Relaxed structures: In0.0625Al0.9375Sb/Al0.4375Ga0.5625Sb on GaSb(001)

Each layer is strained to the substrate's lattice, and an alloy is one quasirandom cell.

A superlattice of the two layers (Al32Ga14In2Sb48), relaxed in r2SCAN:
96
Lattice="8.6394 0 0 0 8.6394 0 0 0 37.267" pbc="T T T"
Al 4.323 4.321 0.812
Al 8.637 4.322 0.802
Al 4.324 8.638 0.809
In 8.638 8.638 0.808
Sb 2.244 0.001 2.445
Sb 2.158 4.32 2.366
Sb 6.483 4.324 2.371
Sb 6.398 8.638 2.449
Al 2.172 2.178 3.953
Al 6.47 2.179 3.954
Al 2.172 6.463 3.953
Al 6.47 6.463 3.958
Sb 0.002 2.162 5.497
Sb 4.321 2.172 5.516
Sb 0.003 6.479 5.499
Sb 4.32 6.469 5.517
Al 0.002 0.001 7.059
Al 4.321 0.001 7.06
Al 0.002 4.32 7.058
Al 4.321 4.32 7.061
Sb 2.162 0.001 8.62
Sb 6.481 0.001 8.62
Sb 2.171 4.32 8.604
Sb 6.472 4.32 8.604
Al 2.177 2.171 10.165
Al 6.465 2.171 10.165
Al 2.177 6.47 10.165
Al 6.465 6.47 10.165
Sb 0.001 2.242 11.676
Sb 4.321 2.159 11.748
Sb 0.001 6.399 11.677
Sb 4.321 6.481 11.749
In 0.001 0.001 13.32
Al 4.32 0.001 13.31
Al 0.001 4.32 13.313
Al 4.32 4.32 13.307
Sb 2.164 4.32 14.872
Sb 6.477 4.319 14.87
Sb 2.25 0.001 14.956
Sb 6.391 0.002 14.955
Al 2.178 2.181 16.463
Al 6.463 2.181 16.462
Al 2.178 6.46 16.461
Al 6.462 6.46 16.457
Sb 0 2.163 17.992
Sb 4.32 2.179 18.037
Sb 4.323 6.461 18.033
Sb 8.637 6.477 17.986
Al 8.638 4.323 19.546
Al 8.638 8.636 19.54
Ga 4.322 4.323 19.581
Ga 4.322 8.637 19.553
Sb 6.474 0 21.096
Sb 2.162 4.326 21.096
Sb 6.477 4.319 21.103
Sb 2.164 8.633 21.088
Al 2.163 2.16 22.634
Ga 6.472 2.161 22.634
Ga 2.165 6.478 22.629
Ga 6.473 6.478 22.631
Sb 4.328 2.159 24.179
Sb 8.628 2.164 24.167
Sb -0.001 6.474 24.155
Sb 4.319 6.48 24.167
Ga 4.324 4.324 25.702
Ga 8.634 4.324 25.699
Ga 4.324 8.635 25.703
Al 8.633 8.634 25.702
Sb 2.167 0 27.235
Sb 2.161 4.319 27.23
Sb 6.478 4.327 27.241
Sb 6.47 8.629 27.247
Al 2.163 2.159 28.783
Al 6.475 2.158 28.787
Al 2.161 6.48 28.778
Ga 6.47 6.477 28.781
Sb 0 2.157 30.331
Sb 4.318 2.154 30.338
Sb 4.326 6.483 30.326
Sb 8.627 6.481 30.317
Ga 4.323 4.323 31.85
Al 8.635 4.325 31.87
Ga 4.324 8.633 31.877
Al 8.635 8.633 31.879
Sb 2.184 4.327 33.388
Sb 6.453 4.32 33.399
Sb 2.17 8.627 33.418
Sb 6.469 8.638 33.43
Al 2.184 2.172 34.941
Ga 6.452 2.174 34.946
Ga 2.185 6.463 34.943
Ga 6.453 6.464 34.946
Sb 8.632 2.245 36.434
Sb 0 6.398 36.429
Sb 4.325 2.161 36.525
Sb 4.319 6.477 36.519
